Relaxed structures from a DFT study of butanal adsorbed on bare β-Mo2N(001)

They can include metastable forms and reference structures, such as a clean host or a free molecule. Learned potentials proposed many of the starting structures, and made any amorphous part.

A slab (C4H8Mo64N32O), relaxed in r2SCAN+rVV10 with the first 48 atoms held:
109
Lattice="12.0144 0 0 0 12.0144 0 0 0 27" pbc="T T F"
Mo 3.004 0 5
Mo 9.011 0 5
Mo 0 3.004 5
Mo 6.007 3.004 5
Mo 3.004 6.007 5
Mo 9.011 6.007 5
Mo 0 9.011 5
Mo 6.007 9.011 5
N 4.505 1.502 5.111
N 10.513 1.502 5.111
N 1.502 4.505 5.111
N 7.509 4.505 5.111
N 4.505 7.509 5.111
N 10.513 7.509 5.111
N 1.502 10.513 5.111
N 7.509 10.513 5.111
Mo 0 0 5.221
Mo 6.007 0 5.221
Mo 3.004 3.004 5.221
Mo 9.011 3.004 5.221
Mo 0 6.007 5.221
Mo 6.007 6.007 5.221
Mo 3.004 9.011 5.221
Mo 9.011 9.011 5.221
Mo 1.502 1.502 6.975
Mo 7.509 1.502 6.975
Mo 4.505 4.505 6.975
Mo 10.513 4.505 6.975
Mo 1.502 7.509 6.975
Mo 7.509 7.509 6.975
Mo 4.505 10.513 6.975
Mo 10.513 10.513 6.975
N 3.004 0 7.085
N 9.011 0 7.085
N 0 3.004 7.085
N 6.007 3.004 7.085
N 3.004 6.007 7.085
N 9.011 6.007 7.085
N 0 9.011 7.085
N 6.007 9.011 7.085
Mo 4.505 1.502 7.196
Mo 10.513 1.502 7.196
Mo 1.502 4.505 7.196
Mo 7.509 4.505 7.196
Mo 4.505 7.509 7.196
Mo 10.513 7.509 7.196
Mo 1.502 10.513 7.196
Mo 7.509 10.513 7.196
N 1.493 1.516 9.078
N 7.499 1.488 9.082
N 4.501 4.511 9.068
N 10.518 4.499 9.085
Mo 6.008 6.01 9.147
N 1.507 7.518 9.075
N 7.516 7.5 9.073
N 4.497 10.514 9.065
N 10.508 10.508 9.083
Mo 12.003 0.002 9.184
Mo 2.997 3.026 9.186
Mo 9.015 2.987 9.188
Mo 0.018 6.013 9.182
Mo 3.012 9.021 9.186
Mo 9.004 8.992 9.207
Mo 5.983 12.001 9.186
Mo 2.979 0.015 9.289
Mo 9.038 0.033 9.299
Mo 6.006 3.002 9.298
Mo 12.012 3.008 9.312
Mo 2.976 5.981 9.299
Mo 9.013 6.004 9.291
Mo 0 9.015 9.313
Mo 5.99 8.999 9.255
Mo 4.499 1.522 10.962
Mo 10.507 1.498 10.972
Mo 1.5 4.516 10.975
Mo 7.509 4.489 10.96
Mo 10.497 7.511 10.976
Mo 4.592 7.565 11.013
Mo 1.52 10.511 10.976
Mo 7.473 10.482 10.988
Mo 1.518 1.476 11.06
Mo 7.555 1.577 11.07
Mo 4.472 4.455 11.057
Mo 10.492 4.538 11.07
Mo 1.476 7.477 11.065
Mo 7.432 7.591 11.089
Mo 4.618 10.468 11.127
Mo 10.529 10.546 11.069
N 6.023 0.113 11.307
N 6.016 5.925 11.256
N 2.962 8.998 11.316
N 0.006 0.012 11.378
N 2.967 2.997 11.388
N 9.056 3.026 11.396
N 12.004 5.998 11.381
N 9.054 9.017 11.357
O 6.023 8.188 12.625
C 5.965 9.575 12.654
H 6.981 10.014 12.957
H 4.082 10.731 13.035
C 4.945 10.191 13.585
H 6.144 11.919 13.977
H 4.405 9.386 14.094
H 3.775 0.57 14.436
C 5.48 11.254 14.539
C 4.37 0.047 15.193
H 6.096 10.757 15.295
H 3.691 11.42 15.76
H 4.773 0.797 15.874

A slab (C4H8Mo64N32O), relaxed in r2SCAN+rVV10 with the first 48 atoms held:
109
Lattice="12.0144 0 0 0 12.0144 0 0 0 27" pbc="T T F"
Mo 3.004 0 5
Mo 9.011 0 5
Mo 0 3.004 5
Mo 6.007 3.004 5
Mo 3.004 6.007 5
Mo 9.011 6.007 5
Mo 0 9.011 5
Mo 6.007 9.011 5
N 4.505 1.502 5.111
N 10.513 1.502 5.111
N 1.502 4.505 5.111
N 7.509 4.505 5.111
N 4.505 7.509 5.111
N 10.513 7.509 5.111
N 1.502 10.513 5.111
N 7.509 10.513 5.111
Mo 0 0 5.221
Mo 6.007 0 5.221
Mo 3.004 3.004 5.221
Mo 9.011 3.004 5.221
Mo 0 6.007 5.221
Mo 6.007 6.007 5.221
Mo 3.004 9.011 5.221
Mo 9.011 9.011 5.221
Mo 1.502 1.502 6.975
Mo 7.509 1.502 6.975
Mo 4.505 4.505 6.975
Mo 10.513 4.505 6.975
Mo 1.502 7.509 6.975
Mo 7.509 7.509 6.975
Mo 4.505 10.513 6.975
Mo 10.513 10.513 6.975
N 3.004 0 7.085
N 9.011 0 7.085
N 0 3.004 7.085
N 6.007 3.004 7.085
N 3.004 6.007 7.085
N 9.011 6.007 7.085
N 0 9.011 7.085
N 6.007 9.011 7.085
Mo 4.505 1.502 7.196
Mo 10.513 1.502 7.196
Mo 1.502 4.505 7.196
Mo 7.509 4.505 7.196
Mo 4.505 7.509 7.196
Mo 10.513 7.509 7.196
Mo 1.502 10.513 7.196
Mo 7.509 10.513 7.196
N 1.499 1.495 9.073
N 7.502 1.512 9.073
Mo 9.01 3.002 9.143
N 4.499 4.511 9.085
N 10.517 4.501 9.066
N 1.511 7.494 9.078
N 7.52 7.524 9.085
N 4.511 10.517 9.084
N 10.521 10.512 9.067
Mo 6.015 0.019 9.208
Mo 2.985 2.997 9.183
Mo 0.006 5.985 9.185
Mo 6.002 6.023 9.189
Mo 3.016 9.009 9.185
Mo 9.037 9.028 9.196
Mo 12.01 12.009 9.172
Mo 9.026 0.01 9.254
Mo 0.027 3.029 9.299
Mo 6.006 3.008 9.291
Mo 3.007 6.004 9.312
Mo 9.011 6.008 9.299
Mo 0.025 8.995 9.288
Mo 5.982 8.979 9.301
Mo 3.003 12.009 9.313
Mo 10.425 1.443 11.007
Mo 4.52 1.501 10.976
Mo 1.505 4.496 10.974
Mo 7.51 4.522 10.96
Mo 4.512 7.512 10.973
Mo 10.522 7.489 10.96
Mo 1.48 10.516 10.976
Mo 7.542 10.544 10.989
Mo 7.581 1.416 11.089
Mo 1.53 1.535 11.064
Mo 4.527 4.474 11.07
Mo 10.548 4.551 11.056
Mo 7.466 7.434 11.073
Mo 1.488 7.536 11.06
Mo 4.482 10.482 11.07
Mo 10.384 10.54 11.13
N 0.034 0.006 11.294
N 9.001 3.083 11.251
N 8.988 8.891 11.326
N 3.014 3.013 11.382
N 0.036 6.014 11.385
N 5.962 5.985 11.396
N 2.998 8.998 11.38
N 5.961 12.006 11.359
O 8.993 0.821 12.624
C 9.057 11.452 12.661
H 10.901 10.219 13.017
H 8.041 11.013 12.962
C 10.095 10.837 13.582
H 11.229 0.635 13.801
H 9.646 10.043 14.183
H 0.777 10.775 14.312
C 10.898 11.817 14.427
C 0.087 11.151 15.075
H 10.23 0.232 15.179
H 11.807 10.305 15.7
H 0.64 11.855 15.698

A slab (C4H8Mo64N32O), relaxed in r2SCAN+rVV10 with the first 48 atoms held:
109
Lattice="12.0144 0 0 0 12.0144 0 0 0 27" pbc="T T F"
Mo 3.004 0 5
Mo 9.011 0 5
Mo 0 3.004 5
Mo 6.007 3.004 5
Mo 3.004 6.007 5
Mo 9.011 6.007 5
Mo 0 9.011 5
Mo 6.007 9.011 5
N 4.505 1.502 5.111
N 10.513 1.502 5.111
N 1.502 4.505 5.111
N 7.509 4.505 5.111
N 4.505 7.509 5.111
N 10.513 7.509 5.111
N 1.502 10.513 5.111
N 7.509 10.513 5.111
Mo 0 0 5.221
Mo 6.007 0 5.221
Mo 3.004 3.004 5.221
Mo 9.011 3.004 5.221
Mo 0 6.007 5.221
Mo 6.007 6.007 5.221
Mo 3.004 9.011 5.221
Mo 9.011 9.011 5.221
Mo 1.502 1.502 6.975
Mo 7.509 1.502 6.975
Mo 4.505 4.505 6.975
Mo 10.513 4.505 6.975
Mo 1.502 7.509 6.975
Mo 7.509 7.509 6.975
Mo 4.505 10.513 6.975
Mo 10.513 10.513 6.975
N 3.004 0 7.085
N 9.011 0 7.085
N 0 3.004 7.085
N 6.007 3.004 7.085
N 3.004 6.007 7.085
N 9.011 6.007 7.085
N 0 9.011 7.085
N 6.007 9.011 7.085
Mo 4.505 1.502 7.196
Mo 10.513 1.502 7.196
Mo 1.502 4.505 7.196
Mo 7.509 4.505 7.196
Mo 4.505 7.509 7.196
Mo 10.513 7.509 7.196
Mo 1.502 10.513 7.196
Mo 7.509 10.513 7.196
N 1.517 1.513 9.086
N 7.519 1.495 9.073
Mo 9.01 3.003 9.143
N 4.505 4.514 9.067
N 10.508 4.51 9.066
N 1.487 7.518 9.078
N 7.503 7.506 9.072
N 4.51 10.518 9.084
N 10.518 10.506 9.085
Mo 6.027 0.007 9.208
Mo 3.021 3.03 9.198
Mo 6.002 6.003 9.172
Mo 11.992 6.013 9.185
Mo 3.001 9.023 9.185
Mo 9.004 8.992 9.183
Mo 0.016 12.009 9.189
Mo 9.016 -0.001 9.291
Mo 0 3.003 9.299
Mo 6.017 3.018 9.254
Mo 2.988 6.032 9.288
Mo 9.036 6.033 9.299
Mo 6.001 9.01 9.312
Mo 12.011 9.015 9.312
Mo 2.971 11.989 9.301
Mo 4.537 1.534 10.99
Mo 10.529 1.503 10.96
Mo 7.45 4.417 11.006
Mo 1.481 4.514 10.96
Mo 4.509 7.486 10.975
Mo 10.503 7.512 10.974
Mo 1.505 10.519 10.973
Mo 7.508 10.527 10.976
Mo 1.427 1.459 11.073
Mo 7.422 1.573 11.089
Mo 4.531 4.375 11.131
Mo 10.559 4.541 11.056
Mo 1.529 7.495 11.06
Mo 7.543 7.537 11.063
Mo 4.475 10.489 11.07
Mo 10.481 10.534 11.07
N 2.883 2.98 11.328
N 9.09 2.993 11.25
N 6.013 6.041 11.293
N 0.006 6.043 11.385
N 2.991 9.004 11.38
N 9.02 9.022 11.382
N 5.998 11.968 11.359
N 11.992 11.97 11.396
O 6.828 2.985 12.625
C 5.444 3.048 12.662
H 5.006 2.032 12.962
H 4.212 4.892 13.018
C 4.829 4.085 13.584
H 6.639 5.222 13.807
H 4.033 3.635 14.184
H 4.758 6.778 14.319
C 5.807 4.888 14.431
C 5.138 6.089 15.081
H 6.237 4.22 15.183
H 4.294 5.791 15.708
H 5.841 6.644 15.703

A slab (C4H8Mo64N32O), relaxed in r2SCAN+rVV10 with the first 48 atoms held:
109
Lattice="12.0144 0 0 0 12.0144 0 0 0 27" pbc="T T F"
Mo 3.004 0 5
Mo 9.011 0 5
Mo 0 3.004 5
Mo 6.007 3.004 5
Mo 3.004 6.007 5
Mo 9.011 6.007 5
Mo 0 9.011 5
Mo 6.007 9.011 5
N 4.505 1.502 5.111
N 10.513 1.502 5.111
N 1.502 4.505 5.111
N 7.509 4.505 5.111
N 4.505 7.509 5.111
N 10.513 7.509 5.111
N 1.502 10.513 5.111
N 7.509 10.513 5.111
Mo 0 0 5.221
Mo 6.007 0 5.221
Mo 3.004 3.004 5.221
Mo 9.011 3.004 5.221
Mo 0 6.007 5.221
Mo 6.007 6.007 5.221
Mo 3.004 9.011 5.221
Mo 9.011 9.011 5.221
Mo 1.502 1.502 6.975
Mo 7.509 1.502 6.975
Mo 4.505 4.505 6.975
Mo 10.513 4.505 6.975
Mo 1.502 7.509 6.975
Mo 7.509 7.509 6.975
Mo 4.505 10.513 6.975
Mo 10.513 10.513 6.975
N 3.004 0 7.085
N 9.011 0 7.085
N 0 3.004 7.085
N 6.007 3.004 7.085
N 3.004 6.007 7.085
N 9.011 6.007 7.085
N 0 9.011 7.085
N 6.007 9.011 7.085
Mo 4.505 1.502 7.196
Mo 10.513 1.502 7.196
Mo 1.502 4.505 7.196
Mo 7.509 4.505 7.196
Mo 4.505 7.509 7.196
Mo 10.513 7.509 7.196
Mo 1.502 10.513 7.196
Mo 7.509 10.513 7.196
Mo 6.008 0.002 9.145
N 1.505 1.509 9.073
N 7.516 1.492 9.071
N 4.497 4.506 9.069
N 10.508 4.501 9.083
N 1.494 7.524 9.078
N 7.498 7.494 9.085
N 4.501 10.518 9.067
N 10.519 10.507 9.085
Mo 0.019 0.006 9.183
Mo 3.009 3.01 9.177
Mo 9.004 2.984 9.206
Mo 5.981 5.992 9.196
Mo 12.002 6.009 9.184
Mo 2.997 9.034 9.185
Mo 9.016 8.995 9.188
Mo 0 3.008 9.313
Mo 5.991 2.993 9.255
Mo 2.979 6.022 9.289
Mo 9.038 6.041 9.3
Mo 6.008 9.011 9.299
Mo 12.011 9.014 9.312
Mo 2.977 11.989 9.299
Mo 9.012 12.01 9.291
Mo 10.497 1.503 10.976
Mo 4.592 1.562 11.009
Mo 1.523 4.502 10.975
Mo 7.476 4.473 10.988
Mo 4.497 7.53 10.96
Mo 10.506 7.506 10.972
Mo 1.499 10.523 10.974
Mo 7.509 10.497 10.961
Mo 1.474 1.469 11.064
Mo 7.435 1.585 11.087
Mo 4.632 4.476 11.134
Mo 10.535 4.537 11.069
Mo 1.516 7.482 11.06
Mo 7.552 7.583 11.073
Mo 4.471 10.466 11.056
Mo 10.492 10.545 11.07
N 2.967 2.997 11.301
N 6.029 6.128 11.326
N 6.016 11.935 11.254
N 9.056 3.011 11.355
N 0.006 6.02 11.379
N 2.967 9.005 11.385
N 9.055 9.034 11.395
N 12.004 12.005 11.382
O 6.023 2.186 12.62
C 5.972 3.571 12.659
H 6.994 4 12.953
H 4.108 4.763 13.037
C 4.952 4.199 13.594
H 3.812 2.409 13.936
H 5.415 5.023 14.143
C 4.231 3.229 14.525
H 3.384 3.752 14.98
H 5.985 2.129 15.155
C 5.16 2.684 15.602
H 5.576 3.493 16.207
H 4.622 2.011 16.27

A slab (C4H8Mo64N32O), relaxed in rev-vdW-DF2 with the first 48 atoms held:
109
Lattice="12.0456 0 0 0 12.0456 0 0 0 27.0702" pbc="T T F"
Mo 3.012 0 5.013
Mo 9.034 0 5.013
Mo 0 3.012 5.013
Mo 6.023 3.012 5.013
Mo 3.012 6.023 5.013
Mo 9.034 6.023 5.013
Mo 0 9.034 5.013
Mo 6.023 9.034 5.013
N 4.517 1.506 5.124
N 10.54 1.506 5.124
N 1.506 4.517 5.124
N 7.529 4.517 5.124
N 4.517 7.529 5.124
N 10.54 7.529 5.124
N 1.506 10.54 5.124
N 7.529 10.54 5.124
Mo 0 0 5.235
Mo 6.023 0 5.235
Mo 3.012 3.012 5.235
Mo 9.034 3.012 5.235
Mo 0 6.023 5.235
Mo 6.023 6.023 5.235
Mo 3.012 9.034 5.235
Mo 9.034 9.034 5.235
Mo 1.506 1.506 6.993
Mo 7.529 1.506 6.993
Mo 4.517 4.517 6.993
Mo 10.54 4.517 6.993
Mo 1.506 7.529 6.993
Mo 7.529 7.529 6.993
Mo 4.517 10.54 6.993
Mo 10.54 10.54 6.993
N 3.012 0 7.103
N 9.034 0 7.103
N 0 3.012 7.103
N 6.023 3.012 7.103
N 3.012 6.023 7.103
N 9.034 6.023 7.103
N 0 9.034 7.103
N 6.023 9.034 7.103
Mo 4.517 1.506 7.215
Mo 10.54 1.506 7.215
Mo 1.506 4.517 7.215
Mo 7.529 4.517 7.215
Mo 4.517 7.529 7.215
Mo 10.54 7.529 7.215
Mo 1.506 10.54 7.215
Mo 7.529 10.54 7.215
N 1.496 1.517 9.103
N 7.521 1.496 9.107
N 4.512 4.521 9.095
N 10.545 4.513 9.108
N 1.51 7.536 9.101
N 7.535 7.522 9.099
N 4.509 10.542 9.092
N 10.536 10.536 9.107
Mo 12.035 0.001 9.206
Mo 3.004 3.028 9.207
Mo 9.04 2.998 9.209
Mo 0.014 6.028 9.205
Mo 6.023 6.027 9.179
Mo 3.018 9.041 9.213
Mo 9.028 9.02 9.227
Mo 6.003 12.036 9.211
Mo 2.989 0.013 9.309
Mo 9.055 0.028 9.317
Mo 6.021 3.011 9.319
Mo 12.043 3.015 9.331
Mo 2.986 5.998 9.317
Mo 9.037 6.02 9.312
Mo -0.001 9.036 9.332
Mo 6.007 9.025 9.276
Mo 4.508 1.528 11.002
Mo 10.535 1.501 11.011
Mo 1.506 4.528 11.014
Mo 7.533 4.499 11.001
Mo 10.527 7.528 11.017
Mo 1.52 10.542 11.017
Mo 7.491 10.509 11.028
Mo 1.52 1.486 11.094
Mo 7.57 1.57 11.102
Mo 4.489 4.474 11.09
Mo 10.524 4.542 11.101
Mo 1.482 7.503 11.098
Mo 4.602 7.584 11.055
Mo 7.446 7.598 11.123
Mo 10.553 10.566 11.101
Mo 4.622 10.499 11.158
N 6.036 0.107 11.334
N 6.03 5.938 11.293
N 2.972 9.023 11.343
N 0.003 0.011 11.393
N 2.979 3.009 11.404
N 9.074 3.028 11.411
N 12.037 6.014 11.398
N 9.07 9.035 11.373
O 6.035 8.209 12.658
C 5.982 9.604 12.689
H 7.007 10.037 13.001
H 4.093 10.775 13.071
C 4.957 10.217 13.621
H 6.136 11.967 14.042
H 4.407 9.403 14.122
H 3.753 0.525 14.587
C 5.495 11.264 14.6
H 6.144 10.75 15.328
C 4.383 12.028 15.312
H 3.729 11.348 15.88
H 4.794 0.721 16.014

A slab (C4H8Mo64N32O), relaxed in vdW-DF2 with the first 48 atoms held:
109
Lattice="12.3616 0 0 0 12.3616 0 0 0 27.7803" pbc="T T F"
Mo 3.091 0 5.144
Mo 9.271 0 5.144
Mo 0 3.091 5.144
Mo 6.181 3.091 5.144
Mo 3.091 6.181 5.144
Mo 9.271 6.181 5.144
Mo 0 9.271 5.144
Mo 6.181 9.271 5.144
N 4.635 1.545 5.259
N 10.817 1.545 5.259
N 1.545 4.635 5.259
N 7.726 4.635 5.259
N 4.635 7.726 5.259
N 10.817 7.726 5.259
N 1.545 10.817 5.259
N 7.726 10.817 5.259
Mo 0 0 5.372
Mo 6.181 0 5.372
Mo 3.091 3.091 5.372
Mo 9.271 3.091 5.372
Mo 0 6.181 5.372
Mo 6.181 6.181 5.372
Mo 3.091 9.271 5.372
Mo 9.271 9.271 5.372
Mo 1.545 1.545 7.177
Mo 7.726 1.545 7.177
Mo 4.635 4.635 7.177
Mo 10.817 4.635 7.177
Mo 1.545 7.726 7.177
Mo 7.726 7.726 7.177
Mo 4.635 10.817 7.177
Mo 10.817 10.817 7.177
N 3.091 0 7.29
N 9.271 0 7.29
N 0 3.091 7.29
N 6.181 3.091 7.29
N 3.091 6.181 7.29
N 9.271 6.181 7.29
N 0 9.271 7.29
N 6.181 9.271 7.29
Mo 4.635 1.545 7.404
Mo 10.817 1.545 7.404
Mo 1.545 4.635 7.404
Mo 7.726 4.635 7.404
Mo 4.635 7.726 7.404
Mo 10.817 7.726 7.404
Mo 1.545 10.817 7.404
Mo 7.726 10.817 7.404
N 4.632 4.645 9.344
N 1.542 7.727 9.342
N 7.738 7.715 9.345
N 7.714 1.528 9.37
N 1.535 1.561 9.357
N 10.826 4.632 9.364
Mo 6.184 6.186 9.419
Mo 3.082 9.256 9.417
N 4.619 10.813 9.375
N 10.808 10.809 9.364
Mo 12.347 0.002 9.456
Mo 3.087 3.112 9.457
Mo 9.284 3.082 9.457
Mo 0.021 6.19 9.456
Mo 9.265 9.247 9.485
Mo 6.16 9.259 9.548
Mo 6.148 12.346 9.494
Mo 3.066 0.016 9.592
Mo 9.306 0.042 9.613
Mo 6.188 3.096 9.602
Mo 12.358 3.092 9.623
Mo 3.052 6.142 9.604
Mo 9.271 6.176 9.599
Mo 12.36 9.276 9.619
Mo 10.806 1.54 11.32
Mo 4.622 1.568 11.305
Mo 1.544 4.64 11.322
Mo 7.718 4.619 11.308
Mo 10.791 7.733 11.325
Mo 4.705 7.799 11.346
Mo 1.588 10.796 11.312
Mo 7.728 10.787 11.315
Mo 1.563 1.508 11.402
Mo 7.77 1.635 11.416
Mo 4.59 4.582 11.396
Mo 10.788 4.67 11.41
Mo 1.498 7.675 11.399
Mo 7.625 7.815 11.428
Mo 10.871 10.861 11.411
Mo 4.841 10.841 11.478
N 6.184 6.084 11.574
N 3.062 9.273 11.583
N 0.018 0.018 11.71
N 6.242 0.154 11.687
N 3.05 3.078 11.716
N 9.321 3.117 11.723
N 12.344 6.163 11.71
N 9.329 9.286 11.68
O 6.171 8.437 12.989
C 6.126 9.852 13.098
H 7.136 10.232 13.411
H 4.274 11.014 13.54
C 5.088 10.423 14.071
H 4.534 9.589 14.514
H 6.267 12.143 14.64
C 5.652 11.386 15.138
H 3.897 0.312 15.313
H 6.316 10.817 15.796
C 4.546 12.074 15.958
H 3.921 11.339 16.473
H 4.974 0.377 16.711
